Relaxed surfaces of CuInS2 (I-42d)

Miller indices refer to the conventional cell with roughly a = 5.5 Å, c = 11.2 Å. A slab's termination, or an adsorbate's site, needn't be the most stable one. Unless it was free, the lattice is the bulk crystal's, which may come from another functional.

A (110) slab (6 Cu, 6 In and 12 S atoms), relaxed in r2SCAN:
24
Lattice="6.7983 0 0 -2.3142 6.3923 0 0 0 24.3215" pbc="T T F"
S 2.091 5.43 7.079
S 0.06 2.451 7.196
In 6.403 0.113 7.761
Cu 2.009 3.368 7.848
Cu 1.284 6.295 9.022
S 3.415 2.239 9.169
In -1.096 3.246 9.232
S -0.994 5.711 9.341
S 2.345 5.641 11.033
Cu 0.054 0.003 11.16
In 2.305 3.15 11.217
S -0.04 2.312 11.304
S -1.197 5.508 13.018
In 1.148 6.346 13.104
Cu -1.103 3.199 13.162
S 3.502 2.444 13.289
S 0.163 2.515 14.98
In 0.061 0.05 15.09
S 2.258 5.435 15.152
Cu 2.441 3.099 15.3
Cu 3.166 0.172 16.473
In 5.246 3.309 16.56
S -1.097 5.647 17.125
S 3.248 2.234 17.242

A (101) slab (6 Cu, 6 In and 12 S atoms), relaxed in r2SCAN with the first 10 atoms held:
24
Lattice="5.5213 0 0 -2.7606 6.2126 0 0 0 28.7005" pbc="T T F"
S 1.38 5.549 11.638
Cu 2.761 3.759 12.116
S 1.537 1.899 12.735
Cu 2.761 0.039 13.353
S -1.38 4.462 13.831
In 0 2.532 14.589
S 3.985 0.673 15.208
In 2.761 5.025 15.826
S 1.38 3.096 16.584
Cu 2.761 1.306 17.062
S 1.301 4.314 7.477
Cu 2.778 5.726 8.056
Cu 2.461 2.942 8.757
S 1.504 0.798 8.918
In 0.127 4.971 9.529
S 4.049 3.168 10.285
In 0.005 1.246 10.887
S -1.247 5.661 17.69
Cu 0.057 3.855 18.337
S 4.227 1.995 18.72
In 2.75 6.203 19.62
In 2.384 2.394 20.258
S 1.148 4.462 20.257
S 1.364 0.658 21.513

A (102) slab (12 Cu, 12 In and 24 S atoms), relaxed in r2SCAN:
48
Lattice="5.5213 0 0 0 15.6792 0 0 0 24.3612" pbc="T T F"
S 1.491 7.792 7.082
S 1.277 11.519 7.068
S 1.295 15.59 7.099
S 1.436 3.971 7.2
Cu 2.386 9.722 7.75
In 2.405 13.473 7.745
Cu 2.381 5.902 7.797
In 2.452 1.88 7.905
In 0.108 7.904 9.05
S 4.187 9.954 9.115
Cu 0.22 11.734 9.074
Cu 0.17 15.626 9.123
S 4.365 13.696 9.235
In 0.038 4.071 9.263
S 4.024 5.964 9.321
S 4.351 1.836 9.416
S 1.525 0.073 11.029
Cu 2.859 1.985 11.206
S 1.584 3.912 11.219
Cu 2.741 5.926 11.248
In 2.812 9.752 11.166
S 1.3 11.776 11.162
S 1.353 7.758 11.269
In 2.905 13.666 11.279
In 0.144 0.1 13.083
S 4.113 6.008 13.092
Cu 5.501 7.84 13.113
S 4.345 9.854 13.142
S 4.061 1.99 13.199
In 0.052 4.014 13.195
Cu 0.098 11.782 13.155
S 4.286 13.693 13.332
S 1.59 11.93 14.945
S 1.263 7.802 15.041
S 1.605 0.07 15.126
In 2.798 9.696 15.098
S 1.427 3.812 15.246
Cu 2.93 13.819 15.238
Cu 2.981 2.032 15.288
In 2.869 5.862 15.311
In 5.213 11.886 16.457
In 5.166 0.294 16.616
Cu 5.147 4.044 16.611
Cu 5.141 7.864 16.564
S 4.197 9.795 17.162
S 4.038 2.247 17.293
S 4.251 5.974 17.279
S 4.056 13.855 17.262

A (111) slab (12 Cu, 12 In and 24 S atoms), relaxed in r2SCAN with the first 19 atoms held:
48
Lattice="7.8083 0 0 -3.9041 11.7958 0 0 0 25.0361" pbc="T T F"
Cu 1.952 1.98 10.498
In 5.856 1.98 10.498
S 1.842 9.227 10.854
S -1.842 9.154 11.063
Cu 0 10.504 11.419
In 3.904 10.504 11.419
S 4.015 5.955 11.775
S -0.111 5.882 11.984
Cu -1.952 7.232 12.34
In 1.952 7.232 12.34
S 1.842 2.683 12.696
S 5.967 2.61 12.905
Cu 0 3.96 13.261
In 3.904 3.96 13.261
S 0.111 11.207 13.617
S 3.794 11.134 13.826
In 1.952 0.688 14.182
Cu 5.856 0.688 14.182
S -2.063 7.935 14.538
S -2.04 10.339 7.242
S 2.167 10.292 7.228
In 0.102 11.066 8.11
S 0.083 7.188 8.156
Cu 3.931 11.186 8.175
S 3.677 7.009 8.288
Cu 1.97 8.443 8.565
In -2.087 8.246 8.657
S 5.735 3.947 9.053
S 2.061 3.788 9.154
In 0.069 5.132 9.516
Cu 3.805 5.149 9.531
S 0.126 0.716 9.96
S 3.792 0.628 10.173
S 2.137 7.917 14.748
In 0.006 9.202 15.11
Cu 3.957 9.312 15.307
In -1.707 5.711 15.434
Cu 2.062 5.797 15.418
S 0.315 4.463 15.557
S 3.926 4.553 15.732
Cu 4.057 2.351 16.326
S 6.065 1.467 16.391
S 2.114 1.329 16.563
Cu -1.818 10.992 17.204
In 2.224 10.986 17.198
S 4.218 9.709 17.529
S 0.077 9.804 17.5
In 0.2 2.82 17.899
